Relaxed point defects in Sr2GeO4 (Pna21)

Each is one defect in a periodic cell, named by the atoms that it adds and removes. Nearby atoms may have rearranged, and its site needn't be the most stable one. Unless it was free, the lattice is the bulk crystal's, which may come from another functional.

Ga in place of one Ge atom (GaGe15O64Sr32, charge +1), loosely relaxed in r2SCAN:
112
Lattice="0 5.8771 -9.9356 0 -5.8771 -9.9356 -14.3065 0 0" pbc="T T T"
O -11.457 0.766 -18.555
O -6.655 0.109 -17.706
O -0.124 -0.247 -17.251
Sr -8.949 1.298 -17.152
O -3.585 0.009 -16.268
Sr -12.564 1.105 -16.33
Sr -5.424 1.718 -16.244
O -9.988 -0.261 -15.577
Ge -10.943 -1.666 -15.018
Ge -3.797 -1.254 -15.042
Sr -0.641 -1.295 -14.934
O -0.56 1.276 -14.894
O -7.718 1.578 -14.866
Sr -7.81 -1.718 -14.83
O -5.396 -1.917 -14.7
O -12.535 -0.966 -14.717
O -12.258 2.178 -13.958
O -5.139 0.867 -13.787
O -2.846 -0.849 -13.571
Sr -2.889 1.712 -13.55
O -10.072 -2.078 -13.497
Ge -13.929 1.707 -13.453
O -9.857 3.601 -13.478
Sr -9.936 1.039 -13.424
Ge -6.792 1.27 -13.371
O -0.326 3.206 -12.796
O -0.468 -2.743 -12.663
O -7.599 -0.152 -12.637
O -7.157 -3.211 -12.369
O -14.08 0.405 -12.283
O -7.013 2.648 -12.295
Sr -12.471 -1.576 -12.173
Sr -5.333 -1.378 -12.184
Sr -5.279 4.508 -12.173
Sr -12.443 4.352 -12.074
O -3.49 2.886 -11.382
O -3.562 -2.955 -11.32
Sr -1.736 -1.144 -11.266
O -10.696 0.009 -11.262
Sr -1.737 4.737 -11.294
Sr -8.905 -1.795 -11.182
Sr -8.856 4.079 -11.234
O -11.378 -3.154 -10.619
O -4.254 0.2 -10.641
O -11.431 2.718 -10.604
Ge -3.364 -4.204 -10.078
Ge -3.358 1.663 -10.108
Ge -10.509 -4.617 -10.049
Sr -13.669 -4.501 -9.96
Sr -6.52 -4.317 -9.986
Ge -10.529 1.275 -10.04
Sr -6.508 1.572 -9.961
O -6.571 -1.744 -9.878
O -13.689 -1.219 -9.902
Sr -13.662 1.33 -9.936
O -6.511 4.107 -9.859
O -13.69 4.673 -9.933
O -1.742 -4.818 -9.771
O -1.743 1.04 -9.775
O -8.896 -3.994 -9.714
O -8.908 1.89 -9.72
O -1.986 3.92 -8.887
O -1.967 -1.958 -8.832
O -9.11 4.896 -8.806
O -9.131 -0.96 -8.697
O -4.262 -3.774 -8.585
O -4.255 2.109 -8.617
Sr -11.421 -1.707 -8.452
Sr -4.255 -1.22 -8.536
O -11.41 0.871 -8.531
Sr -11.39 4.133 -8.507
Ge -0.332 4.316 -8.464
Sr -4.249 4.676 -8.513
Ge -0.303 -1.585 -8.415
Ge -7.447 -1.352 -8.365
Ge -7.447 4.505 -8.389
O -6.684 0.151 -7.766
O -13.893 2.848 -7.779
O -13.84 -3.056 -7.742
O -0.076 -0.265 -7.264
Sr -1.869 1.625 -7.271
Sr -1.83 -4.237 -7.248
O -7.221 -2.655 -7.207
Sr -9.002 1.326 -7.24
O -7.292 3.185 -7.224
O -10.747 -3.033 -6.476
O -3.622 -0.022 -6.365
Sr -12.686 1.338 -6.331
Sr -5.413 1.753 -6.332
O -10.756 2.95 -6.316
O -2.935 3.171 -5.718
O -2.774 -2.653 -5.638
O -10.927 -0.212 -5.454
Ge -3.765 -1.256 -5.102
Ga -11.056 -2.28 -4.894
Sr -0.66 -1.21 -4.949
O -0.662 1.336 -4.938
O -7.964 1.45 -4.919
Sr -7.751 -1.763 -4.832
O -12.197 -0.759 -4.754
O -5.324 -1.988 -4.733
O -5.249 0.953 -3.931
O -12.39 2.102 -3.878
O -2.865 -0.749 -3.629
Sr -2.973 1.783 -3.592
Sr -10.181 1.243 -3.501
Ge -6.918 1.253 -3.468
Ge -14.041 1.683 -3.45
O -7.525 -0.203 -2.652
O -14.187 0.292 -2.381
O -10.667 0.024 -1.378
O -4.245 0.212 -0.698

Ga in place of one Ge atom (GaGe15O64Sr32, atomic moments summing to 0.9 μB), loosely relaxed in r2SCAN:
112
Lattice="0 5.8771 -9.9356 0 -5.8771 -9.9356 -14.3065 0 0" pbc="T T T"
O -11.442 0.768 -18.535
O -6.665 0.111 -17.684
O -0.098 -0.254 -17.239
Sr -8.968 1.297 -17.156
O -3.593 -0.004 -16.278
Sr -12.555 1.154 -16.279
Sr -5.424 1.741 -16.227
O -9.956 -0.273 -15.55
Ge -10.924 -1.681 -15.014
Ge -3.777 -1.258 -15.039
Sr -0.613 -1.296 -14.904
O -0.592 1.272 -14.878
O -7.74 1.653 -14.86
Sr -7.804 -1.702 -14.835
O -5.383 -1.91 -14.712
O -12.505 -0.963 -14.689
O -12.31 2.157 -13.905
O -5.156 0.93 -13.784
O -2.859 -0.824 -13.555
O -10.046 -2.177 -13.526
Sr -10.022 1.216 -13.51
Sr -2.881 1.73 -13.515
O -9.915 3.757 -13.508
Ge -6.822 1.302 -13.371
Ge -13.953 1.676 -13.421
O -0.461 -2.759 -12.689
O -7.584 -0.159 -12.676
O -0.407 3.14 -12.735
O -7.1 -3.198 -12.333
O -14.13 0.345 -12.28
O -7.041 2.649 -12.257
Sr -12.46 -1.597 -12.173
Sr -5.316 -1.353 -12.193
Sr -5.3 4.514 -12.177
Sr -12.456 4.325 -12.145
O -10.673 0.039 -11.35
O -3.543 -2.958 -11.319
Sr -1.722 -1.157 -11.266
O -3.52 2.9 -11.34
Sr -8.877 4.105 -11.25
Sr -1.735 4.718 -11.269
Sr -8.906 -1.784 -11.241
O -11.412 -3.134 -10.567
O -4.261 0.208 -10.622
O -11.409 2.729 -10.647
Ge -10.523 -4.602 -10.052
Ge -3.365 -4.203 -10.071
Ge -10.521 1.274 -10.093
Ge -3.366 1.665 -10.08
Sr -6.522 -4.292 -9.965
Sr -13.666 -4.543 -9.926
O -6.547 -1.721 -9.897
O -13.695 -1.224 -9.903
Sr -13.666 1.338 -9.942
Sr -6.522 1.594 -9.941
O -6.509 4.135 -9.864
O -13.688 4.628 -9.911
O -1.751 1.038 -9.756
O -1.753 -4.83 -9.741
O -8.903 -3.988 -9.734
O -8.914 1.9 -9.726
O -1.97 -1.969 -8.831
O -9.125 -0.959 -8.778
O -1.981 3.911 -8.849
O -9.11 4.904 -8.811
O -4.274 -3.768 -8.586
O -11.433 0.856 -8.607
O -4.265 2.108 -8.589
Sr -4.254 -1.22 -8.528
Sr -11.394 4.127 -8.53
Sr -4.255 4.676 -8.516
Sr -11.398 -1.705 -8.424
Ge -0.305 -1.59 -8.418
Ge -7.453 -1.352 -8.4
Ge -0.319 4.289 -8.43
Ge -7.45 4.513 -8.391
O -13.853 -3.059 -7.729
O -6.703 0.135 -7.748
O -13.885 2.819 -7.737
O -7.231 -2.674 -7.261
O -0.089 -0.264 -7.276
Sr -1.831 -4.256 -7.231
Sr -9.028 1.319 -7.24
Sr -1.849 1.614 -7.24
O -7.278 3.183 -7.245
O -10.727 -3.04 -6.42
O -3.616 -0.022 -6.353
Sr -12.609 1.233 -6.31
Sr -5.432 1.743 -6.31
O -10.779 2.969 -6.35
O -2.864 -2.696 -5.652
O -10.485 -0.173 -5.737
O -2.886 3.174 -5.676
Ge -3.786 -1.261 -5.098
Ga -11.018 -1.924 -5.032
Sr -0.647 -1.264 -4.958
Sr -7.795 -1.694 -4.906
O -0.657 1.281 -4.919
O -7.869 1.512 -4.931
O -5.381 -1.926 -4.755
O -12.49 -0.85 -4.696
O -5.207 0.962 -3.894
O -12.375 2.067 -3.866
O -2.88 -0.8 -3.616
Sr -10.157 1.131 -3.586
Sr -2.93 1.753 -3.575
Ge -6.879 1.283 -3.452
Ge -14.025 1.645 -3.443
O -7.537 -0.175 -2.674
O -14.216 0.305 -2.316
O -10.699 0.045 -1.381
O -4.249 0.215 -0.695

Ti in place of one Ge atom (Ge15O64Sr32Ti), loosely relaxed in r2SCAN:
112
Lattice="0 5.8771 -9.9356 0 -5.8771 -9.9356 -14.3065 0 0" pbc="T T T"
O -6.703 0.138 -17.662
O -0.09 -0.269 -17.227
Sr -8.989 1.331 -17.17
O -3.603 -0.024 -16.283
Sr -12.567 1.164 -16.252
Sr -5.419 1.756 -16.224
O -10.05 -0.213 -15.592
Ge -10.938 -1.667 -15.034
Ge -3.787 -1.268 -15.036
Sr -7.793 -1.624 -14.901
Sr -0.637 -1.309 -14.902
O -0.616 1.265 -14.872
O -7.777 1.68 -14.858
O -5.4 -1.896 -14.706
O -12.55 -1.035 -14.707
O -5.175 0.961 -13.792
O -12.319 2.022 -13.835
O -10.035 -2.104 -13.544
O -2.877 -0.83 -13.55
Sr -10.043 1.198 -13.482
Sr -2.892 1.727 -13.492
O -10.006 3.745 -13.511
Ge -6.842 1.33 -13.376
Ge -13.982 1.626 -13.398
O -0.439 -2.785 -12.694
O -7.591 -0.143 -12.689
O -0.433 3.089 -12.7
O -7.07 -3.206 -12.259
O -14.195 0.285 -12.272
O -7.054 2.668 -12.25
Sr -12.468 -1.604 -12.196
Sr -5.315 -1.34 -12.192
Sr -12.488 4.295 -12.164
Sr -5.315 4.539 -12.192
O -3.542 -2.962 -11.315
Sr -8.885 -1.762 -11.252
Sr -1.729 -1.173 -11.262
O -10.702 0.022 -11.312
O -3.545 2.911 -11.318
Sr -1.739 4.698 -11.256
Sr -8.877 4.115 -11.247
O -11.403 -3.158 -10.633
O -4.249 0.21 -10.625
O -11.409 2.723 -10.624
Ge -10.52 -4.617 -10.079
Ge -3.366 -4.207 -10.066
Ge -10.518 1.27 -10.066
Ge -3.363 1.667 -10.07
Sr -13.67 -4.559 -9.933
Sr -6.512 -4.256 -9.932
O -6.524 -1.686 -9.894
O -13.683 -1.251 -9.902
Sr -13.662 1.316 -9.936
Sr -6.51 1.62 -9.931
O -6.521 4.19 -9.892
O -13.686 4.619 -9.897
O -1.755 -4.84 -9.735
O -8.907 -3.989 -9.746
O -1.748 1.041 -9.746
O -8.904 1.896 -9.741
O -1.971 -1.971 -8.829
O -9.121 -0.963 -8.822
O -1.974 3.898 -8.825
O -9.122 4.905 -8.814
O -11.436 -5.078 -8.607
O -4.272 -3.766 -8.58
O -11.422 0.836 -8.577
O -4.268 2.105 -8.581
Sr -11.403 -1.725 -8.544
Sr -4.251 -1.213 -8.524
Sr -11.406 4.136 -8.52
Sr -4.251 4.666 -8.521
Ge -0.304 -1.604 -8.416
Ge -7.454 -1.334 -8.409
Ge -0.308 4.268 -8.412
Ge -7.452 4.542 -8.408
O -13.866 -3.082 -7.738
O -6.709 0.14 -7.723
O -13.864 2.796 -7.727
O -7.236 -2.674 -7.286
O -0.084 -0.266 -7.291
O -7.231 3.201 -7.286
Sr -1.835 -4.273 -7.227
Sr -8.987 1.339 -7.228
Sr -1.836 1.603 -7.228
O -10.777 -2.946 -6.425
O -3.604 -0.028 -6.346
Sr -12.574 1.175 -6.283
Sr -5.415 1.757 -6.288
O -10.756 2.96 -6.341
O -2.914 -2.731 -5.657
O -10.086 -0.222 -5.665
O -2.907 3.15 -5.659
Ti -10.973 -1.711 -5.086
Ge -3.795 -1.272 -5.099
Sr -7.795 -1.631 -4.956
Sr -0.664 -1.303 -4.966
O -0.639 1.268 -4.925
O -7.785 1.677 -4.927
O -5.407 -1.899 -4.769
O -12.601 -0.998 -4.741
O -5.183 0.966 -3.858
O -12.339 1.977 -3.854
O -2.89 -0.832 -3.61
Sr -10.055 1.217 -3.561
Sr -2.902 1.729 -3.555
Ge -6.851 1.33 -3.444
Ge -14.008 1.612 -3.444
O -7.593 -0.145 -2.758
O -14.241 0.283 -2.311
O -10.691 0.022 -1.398
O -4.251 0.214 -0.688

Ti in place of one Ge atom (Ge15O64Sr32Ti, charge +2), loosely relaxed in r2SCAN:
112
Lattice="0 5.8771 -9.9356 0 -5.8771 -9.9356 -14.3065 0 0" pbc="T T T"
O -6.659 0.106 -17.719
O -0.142 -0.244 -17.224
Sr -8.922 1.284 -17.177
Sr -12.579 1.074 -16.361
O -3.582 0.002 -16.269
Sr -5.41 1.698 -16.256
O -10.048 -0.231 -15.633
Ge -10.957 -1.653 -15.039
Ge -3.803 -1.257 -15.041
Sr -7.794 -1.726 -14.855
Sr -0.668 -1.308 -14.93
O -0.547 1.27 -14.882
O -7.721 1.549 -14.88
O -5.397 -1.938 -14.694
O -12.552 -0.959 -14.729
O -12.275 2.249 -14.027
O -5.145 0.835 -13.799
O -2.849 -0.852 -13.571
Sr -2.918 1.714 -13.55
O -9.829 3.511 -13.586
O -10.073 -1.992 -13.509
Sr -9.887 0.923 -13.413
Ge -6.791 1.257 -13.384
Ge -13.941 1.732 -13.445
O -0.314 3.236 -12.795
O -0.455 -2.709 -12.66
O -7.604 -0.166 -12.649
O -7.178 -3.235 -12.374
O -13.999 0.444 -12.262
O -7.013 2.635 -12.31
Sr -12.471 -1.576 -12.184
Sr -5.329 -1.383 -12.186
Sr -5.281 4.507 -12.174
Sr -12.514 4.421 -11.979
O -3.489 2.889 -11.383
O -3.559 -2.959 -11.314
Sr -1.748 -1.144 -11.264
Sr -1.766 4.759 -11.283
Sr -8.876 -1.797 -11.171
O -10.699 -0.012 -11.234
Sr -8.838 4.056 -11.238
O -11.339 -3.17 -10.676
O -4.243 0.197 -10.652
O -11.415 2.722 -10.631
Ge -10.488 -4.63 -10.067
Ge -3.358 -4.205 -10.07
Ge -3.353 1.661 -10.115
Sr -13.683 -4.457 -9.96
Sr -6.495 -4.302 -9.985
Ge -10.524 1.28 -10.04
Sr -6.486 1.562 -9.971
O -6.577 -1.729 -9.889
O -13.667 -1.234 -9.894
Sr -13.656 1.322 -9.912
O -6.517 4.105 -9.885
O -13.681 4.717 -9.894
O -1.736 1.035 -9.783
O -1.742 -4.823 -9.743
O -8.879 -4.002 -9.723
O -8.894 1.874 -9.737
O -1.978 3.909 -8.888
O -1.944 -1.967 -8.827
O -9.103 4.883 -8.817
O -9.129 -0.977 -8.655
O -11.436 -5.081 -8.623
O -4.26 -3.769 -8.582
O -4.249 2.102 -8.623
Sr -11.424 -1.714 -8.535
Sr -4.241 -1.219 -8.542
O -11.398 0.873 -8.524
Sr -11.374 4.135 -8.512
Sr -4.24 4.667 -8.516
Ge -0.29 -1.576 -8.401
Ge -7.433 -1.357 -8.363
Ge -0.337 4.327 -8.447
Ge -7.436 4.499 -8.407
O -6.681 0.143 -7.751
O -13.879 2.863 -7.772
O -13.804 -3.032 -7.717
O -0.067 -0.236 -7.272
Sr -8.978 1.344 -7.261
Sr -1.884 1.63 -7.275
Sr -1.832 -4.23 -7.239
O -7.197 -2.673 -7.22
O -7.273 3.183 -7.239
O -10.701 -2.97 -6.425
O -3.621 -0.028 -6.364
Sr -12.695 1.356 -6.328
Sr -5.394 1.753 -6.338
O -10.748 2.933 -6.298
O -2.945 3.17 -5.725
O -2.75 -2.649 -5.634
O -11.093 -0.325 -5.267
Ge -3.754 -1.262 -5.101
Sr -0.692 -1.184 -4.959
Ti -11.13 -2.271 -4.858
Sr -7.665 -1.785 -4.864
O -0.661 1.363 -4.934
O -7.995 1.459 -4.927
O -5.291 -2.037 -4.723
O -12.39 -0.772 -4.639
O -5.273 0.92 -3.944
O -12.392 2.105 -3.875
O -2.871 -0.742 -3.623
Sr -2.997 1.782 -3.596
Ge -6.938 1.237 -3.483
Sr -10.169 1.345 -3.453
Ge -14.049 1.704 -3.44
O -7.563 -0.232 -2.702
O -14.222 0.339 -2.342
O -10.638 0.004 -1.393
O -4.235 0.21 -0.7

Ti in place of one Ge atom (Ge15O64Sr32Ti, charge -2), loosely relaxed in r2SCAN:
112
Lattice="0 5.8771 -9.9356 0 -5.8771 -9.9356 -14.3065 0 0" pbc="T T T"
O -6.673 0.09 -17.724
Sr -8.995 1.297 -17.196
Sr -1.84 1.592 -17.157
O -0.121 -0.326 -17.09
O -3.607 -0.07 -16.307
Sr -12.509 1.173 -16.319
Sr -5.422 1.699 -16.209
O -10.18 -0.293 -15.795
Ge -11.235 -1.736 -15.179
Ge -3.838 -1.325 -15.074
Sr -8.039 -1.731 -15.011
O -0.68 1.392 -14.871
O -7.778 1.558 -14.909
O -5.499 -1.851 -14.772
Sr -0.503 -1.166 -14.722
O -12.417 2.709 -14.217
O -12.6 0.132 -13.943
O -5.177 0.954 -13.761
O -10.207 -1.951 -13.595
O -2.901 -0.928 -13.595
Sr -10.294 1.041 -13.631
Ti -13.828 1.559 -13.474
O -9.987 3.632 -13.533
Ge -6.88 1.255 -13.398
Sr -2.824 1.632 -13.443
O -0.525 -2.8 -12.655
O -7.601 -0.208 -12.682
O -0.237 3.059 -12.494
O -7.128 -3.262 -12.266
O -0.25 0.33 -12.252
O -7.061 2.619 -12.293
Sr -5.359 -1.395 -12.242
Sr -5.284 4.473 -12.22
Sr -12.49 -1.548 -12.148
Sr -12.422 4.376 -12.14
O -3.582 -3.012 -11.306
Sr -8.959 -1.785 -11.332
O -10.735 0.065 -11.3
O -3.483 2.868 -11.304
Sr -8.889 4.082 -11.33
Sr -1.792 -1.207 -11.205
Sr -1.682 4.668 -11.241
O -4.203 0.156 -10.659
O -11.396 -3.103 -10.587
O -11.425 2.764 -10.604
Ge -10.493 -4.586 -10.13
Ge -3.369 -4.254 -10.062
Ge -10.53 1.308 -10.065
Sr -13.746 1.411 -10.062
Ge -3.358 1.62 -10.052
Sr -6.514 -4.297 -9.964
Sr -6.527 1.581 -9.964
Sr -13.641 -4.529 -9.945
O -6.48 -1.758 -9.932
O -13.69 -1.183 -9.866
O -6.487 4.126 -9.941
O -13.655 4.696 -9.812
O -1.738 -4.839 -9.743
O -8.893 -3.959 -9.74
O -8.909 1.916 -9.742
O -1.772 0.988 -9.621
O -9.072 -0.977 -8.901
O -9.074 4.909 -8.902
O -1.954 -1.976 -8.765
O -1.95 3.902 -8.814
O -11.407 -5.114 -8.679
O -4.255 -3.801 -8.569
O -11.41 0.858 -8.569
O -4.305 2.066 -8.601
Sr -11.359 -1.671 -8.481
Ge -7.424 -1.4 -8.461
Sr -4.259 -1.238 -8.516
Ge -7.425 4.49 -8.465
Sr -4.248 4.605 -8.523
Ge -0.279 -1.6 -8.38
Sr -11.283 4.111 -8.4
Ge -0.289 4.27 -8.358
O -13.84 -3.118 -7.786
O -6.636 0.065 -7.793
O -13.871 2.746 -7.774
O -7.22 3.134 -7.36
O -7.22 -2.73 -7.325
O -0.023 -0.351 -7.164
Sr -8.936 1.176 -7.243
Sr -1.808 1.545 -7.166
O -10.771 -2.94 -6.409
O -3.596 -0.065 -6.349
Sr -12.548 1.263 -6.312
Sr -5.42 1.726 -6.281
O -10.407 2.751 -6.212
O -9.925 -0.463 -5.698
O -3.051 3.047 -5.705
O -2.879 -2.784 -5.625
Ge -3.736 -1.314 -5.099
Ge -11.033 -1.81 -5.02
Sr -7.845 -1.73 -4.942
O -0.649 1.23 -4.898
O -7.76 1.593 -4.944
O -5.379 -1.896 -4.801
Sr -0.411 -1.405 -4.847
O -12.331 -0.602 -4.637
O -5.164 0.998 -3.828
Sr -10.18 1.223 -3.813
O -12.424 2.167 -3.797
O -2.842 -0.866 -3.602
Sr -2.89 1.713 -3.561
Ge -6.859 1.276 -3.443
Ge -14.042 1.63 -3.422
O -7.511 -0.23 -2.753
O -14.215 0.29 -2.291
O -10.609 0.122 -1.515
O -4.239 0.157 -0.675

Ti in place of one Ge atom (Ge15O64Sr32Ti, charge -1, atomic moments summing to 0.7 μB), loosely relaxed in r2SCAN:
112
Lattice="0 5.8771 -9.9356 0 -5.8771 -9.9356 -14.3065 0 0" pbc="T T T"
O -6.695 0.115 -17.701
O -0.088 -0.286 -17.196
Sr -8.999 1.309 -17.192
Sr -1.841 1.585 -17.158
O -3.608 -0.038 -16.291
Sr -12.537 1.157 -16.267
Sr -5.438 1.72 -16.227
O -10.155 -0.26 -15.753
Ge -11.194 -1.659 -15.124
Sr -7.957 -1.683 -14.985
Ge -3.819 -1.284 -15.046
Sr -0.565 -1.284 -14.863
O -0.676 1.251 -14.857
O -7.797 1.597 -14.896
O -5.46 -1.865 -14.747
O -12.542 -0.559 -14.333
O -12.323 2.222 -13.886
O -5.198 0.955 -13.785
O -10.16 -1.962 -13.591
O -2.889 -0.857 -13.566
Sr -10.193 1.04 -13.578
Sr -2.91 1.709 -13.498
O -9.996 3.664 -13.546
Ge -6.884 1.286 -13.394
Ti -13.958 1.604 -13.387
O -0.499 -2.786 -12.681
O -7.611 -0.183 -12.692
O -0.432 3.108 -12.681
O -7.109 -3.238 -12.27
O -7.067 2.65 -12.292
Sr -5.349 -1.363 -12.224
Sr -12.447 4.305 -12.161
Sr -5.298 4.511 -12.213
Sr -12.487 -1.591 -12.127
O -14.23 0.299 -12.145
O -3.561 -2.969 -11.306
Sr -8.931 -1.774 -11.3
O -10.727 0.046 -11.291
O -3.517 2.897 -11.318
Sr -8.899 4.099 -11.309
Sr -1.748 -1.174 -11.232
Sr -1.726 4.705 -11.244
O -11.396 -3.144 -10.603
O -4.233 0.193 -10.642
O -11.417 2.754 -10.569
Ge -10.501 -4.62 -10.119
Ge -3.364 -4.218 -10.065
Ge -10.516 1.295 -10.058
Ge -3.356 1.651 -10.068
Sr -6.516 -4.288 -9.968
Sr -6.509 1.617 -9.953
Sr -13.649 -4.56 -9.912
O -6.505 -1.741 -9.923
Sr -13.658 1.314 -9.901
O -6.493 4.172 -9.932
O -13.679 4.633 -9.885
O -8.899 -3.981 -9.752
O -13.662 -1.267 -9.844
O -1.743 -4.83 -9.739
O -1.75 1.023 -9.705
O -8.894 1.901 -9.745
O -9.09 -0.981 -8.851
O -9.092 4.908 -8.883
O -1.966 -1.971 -8.804
O -1.957 3.899 -8.813
O -11.413 -5.097 -8.646
O -4.268 -3.79 -8.575
O -11.397 0.827 -8.561
O -4.271 2.098 -8.593
Sr -11.373 -1.716 -8.507
Sr -4.259 -1.224 -8.53
Ge -7.435 4.516 -8.455
Sr -4.245 4.647 -8.527
Ge -0.3 -1.613 -8.375
Ge -7.427 -1.374 -8.441
Sr -11.31 4.112 -8.371
Ge -0.284 4.262 -8.401
O -6.64 0.093 -7.78
O -13.877 -3.099 -7.697
O -13.861 2.775 -7.726
O -7.212 3.163 -7.35
O -7.233 -2.701 -7.299
O -0.061 -0.277 -7.248
Sr -8.935 1.236 -7.243
Sr -1.829 1.594 -7.207
O -10.778 -2.933 -6.37
O -3.596 -0.035 -6.359
Sr -12.523 1.213 -6.286
Sr -5.412 1.757 -6.29
O -10.469 2.776 -6.205
O -9.973 -0.327 -5.656
O -2.968 3.118 -5.668
O -2.869 -2.73 -5.649
Ge -10.938 -1.735 -5.062
Ge -3.768 -1.277 -5.11
Sr -7.81 -1.692 -4.936
Sr -0.59 -1.323 -4.934
O -0.659 1.241 -4.905
O -7.755 1.642 -4.948
O -5.383 -1.908 -4.794
O -12.481 -0.925 -4.731
O -5.166 0.985 -3.854
O -12.402 2.096 -3.88
Sr -10.095 1.332 -3.73
O -2.875 -0.833 -3.614
Ge -6.848 1.304 -3.453
Sr -2.902 1.733 -3.55
Ge -14.033 1.633 -3.434
O -7.537 -0.191 -2.764
O -14.2 0.294 -2.301
O -10.649 0.085 -1.502
O -4.231 0.194 -0.695

Ti in place of one Ge atom (Ge15O64Sr32Ti, charge +1, atomic moments summing to 0.8 μB), loosely relaxed in r2SCAN:
112
Lattice="0 5.8771 -9.9356 0 -5.8771 -9.9356 -14.3065 0 0" pbc="T T T"
O -11.437 0.758 -18.551
O -6.664 0.097 -17.688
O -0.119 -0.253 -17.227
Sr -8.944 1.272 -17.179
O -3.586 -0.003 -16.269
Sr -12.567 1.094 -16.319
Sr -5.421 1.716 -16.236
O -9.997 -0.268 -15.594
Ge -10.937 -1.682 -15.018
Ge -3.783 -1.26 -15.035
Sr -7.796 -1.715 -14.851
Sr -0.626 -1.293 -14.908
O -0.549 1.289 -14.881
O -7.745 1.613 -14.865
O -5.387 -1.917 -14.699
O -12.515 -0.959 -14.692
O -12.267 2.271 -14.012
O -5.156 0.898 -13.781
O -2.849 -0.83 -13.56
O -9.887 3.664 -13.573
O -10.05 -2.114 -13.516
Sr -9.971 1.077 -13.482
Sr -2.892 1.723 -13.522
Ge -6.817 1.285 -13.374
Ge -13.909 1.737 -13.449
O -0.364 3.19 -12.754
O -0.444 -2.713 -12.689
O -7.609 -0.159 -12.668
O -7.12 -3.221 -12.337
O -14.011 0.424 -12.286
O -7.05 2.647 -12.282
Sr -12.458 -1.586 -12.172
Sr -5.327 -1.368 -12.188
Sr -5.3 4.509 -12.174
Sr -12.522 4.398 -12.041
O -3.516 2.893 -11.352
O -3.543 -2.958 -11.31
Sr -1.726 -1.144 -11.264
O -10.674 0.024 -11.309
Sr -1.762 4.734 -11.26
Sr -8.897 -1.799 -11.215
Sr -8.862 4.093 -11.227
O -11.38 2.744 -10.663
O -11.398 -3.144 -10.589
O -4.25 0.197 -10.634
Ge -10.515 -4.614 -10.066
Ge -3.365 -4.205 -10.062
Ge -10.513 1.285 -10.08
Ge -3.361 1.659 -10.092
Sr -6.514 -4.302 -9.969
Sr -13.68 -4.506 -9.918
O -6.557 -1.729 -9.892
O -13.689 -1.216 -9.902
Sr -13.661 1.342 -9.937
Sr -6.509 1.579 -9.945
O -6.513 4.123 -9.873
O -13.69 4.652 -9.892
O -1.741 1.039 -9.772
O -1.756 -4.833 -9.724
O -8.897 -4.002 -9.732
O -8.899 1.89 -9.719
O -1.96 -1.969 -8.828
O -1.979 3.899 -8.847
O -9.108 4.888 -8.81
O -9.129 -0.974 -8.734
O -4.276 -3.769 -8.579
O -11.422 0.882 -8.587
O -4.258 2.095 -8.599
Sr -11.415 -1.688 -8.491
Sr -4.249 -1.22 -8.529
Sr -11.383 4.107 -8.503
Sr -4.249 4.664 -8.508
Ge -0.299 -1.584 -8.413
Ge -7.448 -1.363 -8.387
Ge -0.325 4.293 -8.421
Ge -7.445 4.497 -8.395
O -13.825 -3.047 -7.731
O -6.696 0.123 -7.739
O -13.874 2.83 -7.733
O -0.079 -0.259 -7.27
Sr -1.832 -4.245 -7.226
O -7.231 -2.686 -7.247
Sr -9.015 1.298 -7.237
Sr -1.858 1.618 -7.248
O -7.278 3.17 -7.244
O -10.739 -3.016 -6.425
O -3.616 -0.029 -6.351
Sr -12.635 1.249 -6.307
Sr -5.419 1.744 -6.316
O -10.764 2.931 -6.312
O -10.565 -0.299 -5.657
O -2.913 3.166 -5.689
O -2.829 -2.685 -5.638
Ge -3.781 -1.266 -5.094
Ti -11.096 -2.028 -4.963
Sr -0.701 -1.235 -4.954
Sr -7.725 -1.72 -4.91
O -0.665 1.312 -4.915
O -7.903 1.504 -4.931
O -5.353 -1.977 -4.744
O -12.547 -0.87 -4.632
O -5.232 0.936 -3.908
O -12.379 2.054 -3.868
O -2.892 -0.785 -3.608
Sr -10.146 1.203 -3.574
Sr -2.959 1.757 -3.577
Ge -6.9 1.263 -3.46
Ge -14.041 1.676 -3.435
O -7.563 -0.204 -2.702
O -14.25 0.351 -2.293
O -10.671 0.043 -1.41
O -4.243 0.21 -0.691
